Monoclinic Ra4SO3 from first principles

This crystal was modelled from RaO (P63/mmc; itself a constructed crystal) by replacing 25% of the O by S in an ordered pattern.

Method
Structure relaxed by r2SCAN in a DFT program. Relaxed separately: the hybrid HSE06, PBEsol and the machine-learned potential PET-MAD-S 1.6+D3(BJ).

Computing times, on virtual CPUs of a shared Intel Xeon server
Method | k-points | One run
r2SCAN | 6×6×6 | 4.6 min on 2 CPUs
PBEsol | 6×6×6 | 4.4 min on 2 CPUs
r2SCAN+D4 | 6×6×6 | 1.8 min on 2 CPUs
HISS | 4×4×4 | 2.4 min on 4 CPUs
HSE06 | 4×4×4 | 2.3 min on 4 CPUs
PET-MAD-S 1.6+D3(BJ) | n/a | under 1 s on 1 CPU
One run is the wall time to compute the 8-atom cell from scratch, at fixed geometry with those k-points, plus any analysis of its bands, orbitals and charges, which differs between methods. Semilocal runs correct the energies, forces and stresses of HISS and HSE06 for a coarse k-mesh, and a single run's time leaves them out.

Spin-orbit coupling is left out of the properties listed below, though the crystal holds Ra. The formation energy's elemental references include the S8 molecule. The HSE06 k-mesh is coarse, which can put its gap about 0.05 eV off.

Structure
The crystal is monoclinic (C2/m). Its primitive cell in POSCAR format:
Ra4SO3
1.0
-3.9263 0 0
0 7.7176 -0.5949
1.9632 -3.2645 -6.9969
S O Ra
1 3 4
Direct
0 0 0
0.5 0.5 0
0.7327 0.6864 0.4653
0.2673 0.3136 0.5347
0.8866 0.2711 0.7732
0.3576 0.6948 0.7152
0.1134 0.7289 0.2268
0.6424 0.3052 0.2848

Properties
Property | r2SCAN | HSE06 | PBEsol | PET-MAD-S 1.6+D3(BJ)
Band gap (eV) | 1.79 | 2.25 | 1.31 | n/a
Formation energy (eV/atom) | −2.366 | −2.160 | −2.181 | n/a
Volume per atom (Å³) | 27.46 | 27.34 | 26.45 | 27.34
Mean static permittivity | 19.0 | n/a | 20.3 | n/a
Bulk modulus (GPa) | n/a | n/a | 39 | 46
Harmonic-mean electron mass (m_e) | 0.315 | 0.312 | n/a | n/a

In r2SCAN the gap is indirect; the valence edge is mainly S p.

Stability
At 0 K, r2SCAN finds no imaginary vibration at the zone centre. Its r2SCAN energy of mixing from RaO and RaS in the P63/mmc structure is +86 meV/atom.